Relaxed structures: P21/m MoTe2(001) on Pm-3m LaMg(110)

6 cells of MoTe2(001) on 6 of LaMg(110), with [010] along [1-11]; the film is strained by +2.2% and −1.8% in the plane and +0.2% along its normal. The learned potential PET-MAD placed the film on the substrate, for up to three pairs of terminations. DFT then relaxed up to 6 Å on each side of the interface, with the rest of the substrate held and the rest of the film rigid, and the same atoms of each slab alone.

The interface (30 La, 30 Mg, 24 Mo and 48 Te atoms), relaxed in r2SCAN+rVV10:
132
Lattice="3.9634 5.6052 0 -15.8538 11.2103 0 0 0 38.4" pbc="T T F"
Mg -1.983 2.794 7.074
La -3.965 5.597 7.067
La -0.001 5.597 7.067
Mg -9.91 8.399 7.074
Mg -5.946 8.399 7.074
Mg -1.983 8.399 7.074
La -11.892 11.202 7.067
La -7.928 11.202 7.067
La -3.965 11.202 7.067
Mg -13.873 14.004 7.074
Mg -9.91 14.004 7.074
La -11.892 16.807 7.067
La -3.965 2.804 9.783
La -0.001 2.804 9.783
Mg -5.942 5.608 9.751
Mg -1.978 5.608 9.751
Mg 1.985 5.608 9.751
La -11.892 8.409 9.783
La -7.928 8.409 9.783
La -3.965 8.409 9.783
Mg -13.868 11.213 9.751
Mg -9.905 11.213 9.751
Mg -5.942 11.213 9.751
La -11.892 14.015 9.783
La 0 0 12.565
Mg -1.982 2.803 12.565
Mg 1.982 2.803 12.565
La -7.927 5.605 12.565
La -3.964 5.605 12.565
La 0 5.605 12.565
Mg -9.909 8.408 12.565
Mg -5.945 8.408 12.565
Mg -1.982 8.408 12.565
La -11.89 11.21 12.565
La -7.927 11.21 12.565
Mg -9.909 14.013 12.565
La -0.053 2.708 15.349
Mg -2.006 5.521 15.303
Mg 1.972 5.507 15.313
La -0.003 8.349 15.336
La -7.862 8.411 15.29
La -3.903 8.374 15.309
Mg -14.064 11.055 15.281
La -12.012 13.868 15.344
La -7.839 13.923 15.344
Mg -5.856 5.568 15.362
Mg -5.808 11.189 15.436
Mg -9.898 11.215 15.614
Mg -5.768 9.176 18.048
La -0.049 5.7 18.091
La -7.603 6.361 18.131
Mg -9.384 9.172 18.126
Mg -10.571 13.492 18.125
Mg -2.2 2.936 18.158
Mg -1.771 8.772 18.157
La -12.488 10.607 18.184
Mg -13.846 13.744 18.238
La 3.768 5.366 18.335
La -3.783 5.943 18.291
La -7.47 12.063 18.343
Te -0.01 3.534 20.296
Te -10.321 11.116 20.277
Te -3.34 9.972 20.395
Te 1.799 6.53 20.536
Te -5.526 7.379 20.521
Te -8.718 14.05 20.54
Te -1.739 6.812 20.869
Te -9.022 7.74 20.899
Te -14.139 11.653 20.9
Te -12.242 14.411 20.944
Te -3.671 4.084 20.984
Te -6.901 10.556 21.072
Mo -12.016 10.369 22.32
Mo -1.525 2.821 22.377
Mo 0.224 5.282 22.359
Mo 3.366 5.519 22.439
Mo -7.066 6.152 22.389
Mo -4.864 9.237 22.43
Mo -10.314 12.811 22.365
Mo 1.317 2.724 22.491
Mo -4.005 6.393 22.506
Mo -1.969 9.129 22.499
Mo -9.187 10.128 22.498
Mo -7.338 12.863 22.485
Te 0.142 7.687 23.824
Te -10.38 15.239 23.777
Te -7.18 8.57 23.868
Te -1.945 4.973 23.977
Te -5.273 11.452 23.999
Te -12.479 12.492 23.958
Te -0.224 1.705 24.433
Te 1.779 4.532 24.409
Te -5.563 5.353 24.446
Te -10.843 9.137 24.382
Te -3.533 8.16 24.48
Te -8.892 11.933 24.463
Te -3.392 3.892 27.512
Te -1.411 6.694 27.512
Te -8.677 7.628 27.512
Te -6.695 10.431 27.512
Te -13.961 11.365 27.512
Te -11.98 14.168 27.512
Te 0.228 3.432 28.126
Te 2.209 6.235 28.126
Te -5.057 7.169 28.126
Te -3.075 9.972 28.126
Te -10.342 10.906 28.126
Te -8.36 13.709 28.126
Mo -1.83 4.885 29.462
Mo 0.152 7.688 29.462
Mo -7.115 8.622 29.462
Mo -5.133 11.425 29.462
Mo -12.399 12.359 29.462
Mo -10.417 15.162 29.462
Mo 0.554 1.098 29.656
Mo 2.536 3.9 29.656
Mo -4.731 4.834 29.656
Mo -2.749 7.637 29.656
Mo -10.016 8.571 29.656
Mo -8.034 11.374 29.656
Te -1.501 2.55 31.025
Te 0.481 5.353 31.025
Te -6.785 6.287 31.025
Te -4.804 9.089 31.025
Te -12.07 10.024 31.025
Te -10.088 12.826 31.025
Te -3.161 5.828 31.605
Te -1.179 8.63 31.605
Te -8.446 9.564 31.605
Te -6.464 12.367 31.605
Te -13.73 13.301 31.605
Te -11.748 16.104 31.605

The strained slab of P21/m MoTe2(001) alone (24 Mo and 48 Te atoms), relaxed in r2SCAN+rVV10:
72
Lattice="3.9634 5.6052 0 -15.8538 11.2103 0 0 0 25.6" pbc="T T F"
Te -1.173 4.424 7.164
Te 0.809 7.227 7.164
Te -6.457 8.164 7.164
Te -4.476 10.966 7.164
Te -11.739 11.902 7.164
Te -9.757 14.704 7.164
Te 0.531 1.117 7.722
Te 2.512 3.92 7.722
Te -4.753 4.856 7.723
Te -2.771 7.659 7.723
Te -10.037 8.595 7.721
Te -8.055 11.398 7.721
Mo -2.712 3.41 9.117
Mo -0.73 6.213 9.117
Mo -7.996 7.15 9.117
Mo -6.015 9.952 9.117
Mo -13.278 10.888 9.117
Mo -11.297 13.69 9.117
Mo 0.2 3.453 9.278
Mo 2.181 6.255 9.278
Mo -5.084 7.193 9.279
Mo -3.103 9.995 9.279
Mo -10.367 10.93 9.278
Mo -8.384 13.735 9.278
Te -3.041 5.745 10.643
Te -1.059 8.547 10.643
Te -8.325 9.483 10.645
Te -6.342 12.287 10.645
Te -13.606 13.222 10.644
Te -11.625 16.025 10.644
Te -1.33 2.433 11.23
Te 0.652 5.236 11.23
Te -6.614 6.173 11.23
Te -4.633 8.976 11.231
Te -11.896 9.911 11.231
Te -9.915 12.714 11.23
Te -3.508 3.977 14.208
Te -1.526 6.78 14.208
Te -8.792 7.714 14.208
Te -6.81 10.517 14.208
Te -14.077 11.451 14.208
Te -12.095 14.254 14.208
Te 0.112 3.518 14.823
Te 2.094 6.321 14.823
Te -5.172 7.255 14.823
Te -3.191 10.057 14.823
Te -10.457 10.992 14.823
Te -8.475 13.794 14.823
Mo -1.945 4.971 16.158
Mo 0.037 7.774 16.158
Mo -7.23 8.708 16.158
Mo -5.248 11.51 16.158
Mo -12.514 12.445 16.158
Mo -10.533 15.247 16.158
Mo 0.438 1.183 16.352
Mo 2.42 3.986 16.352
Mo -4.846 4.92 16.352
Mo -2.864 7.723 16.352
Mo -10.131 8.657 16.352
Mo -8.149 11.459 16.352
Te -1.616 2.636 17.721
Te 0.366 5.438 17.721
Te -6.901 6.372 17.721
Te -4.919 9.175 17.721
Te -12.185 10.109 17.721
Te -10.204 12.912 17.721
Te -3.276 5.913 18.302
Te -1.295 8.716 18.302
Te -8.561 9.65 18.302
Te -6.579 12.453 18.302
Te -13.846 13.387 18.302
Te -11.864 16.189 18.302

The interface (30 La, 30 Mg, 24 Mo and 48 Te atoms), relaxed in r2SCAN+rVV10:
132
Lattice="3.9634 5.6052 0 -15.8538 11.2103 0 0 0 38.4" pbc="T T F"
Mg -1.983 2.794 7.073
La -3.965 5.597 7.066
La -0.001 5.597 7.066
Mg -9.91 8.399 7.073
Mg -5.946 8.399 7.073
Mg -1.983 8.399 7.073
La -11.892 11.202 7.066
La -7.928 11.202 7.066
La -3.965 11.202 7.066
Mg -13.873 14.004 7.073
Mg -9.91 14.004 7.073
La -11.892 16.807 7.066
La -3.965 2.804 9.782
La -0.001 2.804 9.782
Mg -5.942 5.608 9.75
Mg -1.978 5.608 9.75
Mg 1.985 5.608 9.75
La -11.892 8.409 9.782
La -7.928 8.409 9.782
La -3.965 8.409 9.782
Mg -13.868 11.213 9.75
Mg -9.905 11.213 9.75
Mg -5.942 11.213 9.75
La -11.892 14.015 9.782
La 0 0 12.565
Mg -1.982 2.803 12.565
Mg 1.982 2.803 12.565
La -7.927 5.605 12.565
La -3.964 5.605 12.565
La 0 5.605 12.565
Mg -9.909 8.408 12.565
Mg -5.945 8.408 12.565
Mg -1.982 8.408 12.565
La -11.89 11.21 12.565
La -7.927 11.21 12.565
Mg -9.909 14.013 12.565
La -0.003 2.736 15.336
Mg 1.961 5.51 15.302
La -7.837 8.307 15.345
La -3.899 8.407 15.288
La 0.062 8.363 15.309
Mg -10.1 11.038 15.28
Mg -13.885 11.1 15.314
La -8.054 13.855 15.345
Mg -5.802 5.575 15.436
Mg -1.896 5.56 15.36
La -11.944 13.905 15.351
Mg -5.937 11.205 15.616
Mg -1.802 9.163 18.049
La -0.051 0.082 18.094
La -3.64 6.348 18.134
Mg -10.571 7.872 18.124
Mg -5.425 9.161 18.125
Mg 1.766 2.92 18.159
Mg -1.772 3.153 18.161
La -8.531 10.597 18.189
Mg -9.886 13.734 18.24
La 0.181 5.927 18.291
La -7.467 6.444 18.344
La -12.086 10.957 18.335
Te -6.36 11.1 20.279
Te -11.902 14.73 20.299
Te -3.343 4.353 20.397
Te -1.564 7.363 20.521
Te -8.721 8.429 20.54
Te -14.055 12.12 20.538
Te 2.223 6.797 20.871
Te -5.061 7.724 20.899
Te -12.245 8.79 20.946
Te -10.178 11.638 20.903
Te 0.29 4.069 20.985
Te -6.904 4.935 21.073
Mo -8.055 10.353 22.322
Mo -4.867 3.616 22.432
Mo -3.104 6.138 22.39
Mo -12.492 11.106 22.442
Mo -6.352 12.795 22.367
Mo -13.417 14.016 22.379
Mo -11.668 16.477 22.362
Mo -1.971 3.51 22.5
Mo -0.045 6.376 22.508
Mo -7.34 7.243 22.487
Mo -5.227 10.112 22.5
Mo -10.574 13.92 22.493
Te 0.14 2.067 23.826
Te -10.382 9.618 23.78
Te -3.219 8.554 23.87
Te 2.017 4.958 23.98
Te -5.275 5.831 24
Te -8.518 12.476 23.96
Te -1.601 5.337 24.448
Te -6.882 9.121 24.385
Te -14.078 10.122 24.413
Te -12.116 12.9 24.435
Te -3.534 2.539 24.482
Te -8.893 6.312 24.465
Te -1.416 1.075 27.516
Te 0.566 3.878 27.516
Te -6.701 4.812 27.516
Te -4.719 7.614 27.516
Te -11.985 8.549 27.516
Te -10.004 11.351 27.516
Te -3.092 4.359 28.126
Te -1.111 7.161 28.126
Te -8.377 8.095 28.126
Te -6.395 10.898 28.126
Te -13.662 11.832 28.126
Te -11.68 14.635 28.126
Mo 0.139 2.073 29.469
Mo 2.121 4.876 29.469
Mo -5.146 5.81 29.469
Mo -3.164 8.613 29.469
Mo -10.431 9.547 29.469
Mo -8.449 12.35 29.469
Mo -2.76 2.022 29.659
Mo -0.778 4.824 29.659
Mo -8.045 5.759 29.659
Mo -6.063 8.561 29.659
Mo -13.329 9.495 29.659
Mo -11.348 12.298 29.659
Te -4.814 3.471 31.028
Te -2.832 6.274 31.028
Te -10.099 7.208 31.028
Te -8.117 10.011 31.028
Te -15.383 10.945 31.028
Te -13.402 13.748 31.028
Te -1.192 3.014 31.61
Te 0.79 5.817 31.61
Te -6.477 6.751 31.61
Te -4.495 9.554 31.61
Te -11.761 10.488 31.61
Te -9.78 13.291 31.61

The strained slab of P21/m MoTe2(001) alone (24 Mo and 48 Te atoms), relaxed in r2SCAN+rVV10:
72
Lattice="3.9634 5.6052 0 -15.8538 11.2103 0 0 0 25.6" pbc="T T F"
Te -3.517 4.664 7.144
Te -1.535 7.466 7.144
Te -8.8 8.4 7.143
Te -6.819 11.203 7.143
Te -14.086 12.138 7.144
Te -12.105 14.941 7.144
Te -1.823 1.364 7.705
Te 0.159 4.167 7.702
Te -7.107 5.101 7.704
Te -5.125 7.904 7.702
Te -12.392 8.838 7.706
Te -10.409 11.64 7.702
Mo -5.059 3.653 9.093
Mo -3.08 6.457 9.093
Mo -10.343 7.39 9.092
Mo -8.363 10.193 9.093
Mo -15.628 11.127 9.092
Mo -13.65 13.931 9.093
Mo -2.147 3.696 9.268
Mo -0.167 6.498 9.268
Mo -7.431 7.433 9.268
Mo -5.45 10.235 9.268
Mo -12.716 11.171 9.268
Mo -10.737 13.972 9.269
Te -0.097 2.245 10.623
Te 1.887 5.049 10.622
Te -5.381 5.981 10.623
Te -3.398 8.785 10.622
Te -10.665 9.718 10.621
Te -8.683 12.522 10.62
Te -3.699 2.69 11.213
Te -1.719 5.494 11.214
Te -8.983 6.427 11.213
Te -7.002 9.231 11.213
Te -14.267 10.165 11.213
Te -12.29 12.97 11.215
Te -1.532 1.161 14.212
Te 0.45 3.964 14.212
Te -6.816 4.898 14.212
Te -4.835 7.701 14.212
Te -12.101 8.635 14.212
Te -10.119 11.437 14.212
Te -3.208 4.445 14.822
Te -1.226 7.247 14.822
Te -8.493 8.182 14.822
Te -6.511 10.984 14.822
Te -13.777 11.918 14.822
Te -11.796 14.721 14.822
Mo 0.023 2.16 16.165
Mo 2.005 4.962 16.165
Mo -5.262 5.896 16.165
Mo -3.28 8.699 16.165
Mo -10.546 9.633 16.165
Mo -8.564 12.436 16.165
Mo -2.876 2.108 16.356
Mo -0.894 4.911 16.356
Mo -8.16 5.845 16.356
Mo -6.179 8.647 16.356
Mo -13.445 9.582 16.356
Mo -11.463 12.384 16.356
Te -4.93 3.558 17.724
Te -2.948 6.36 17.724
Te -10.214 7.294 17.724
Te -8.233 10.097 17.724
Te -15.499 11.031 17.724
Te -13.517 13.834 17.724
Te -1.308 3.101 18.306
Te 0.674 5.903 18.306
Te -6.592 6.838 18.306
Te -4.611 9.64 18.306
Te -11.877 10.574 18.306
Te -9.895 13.377 18.306
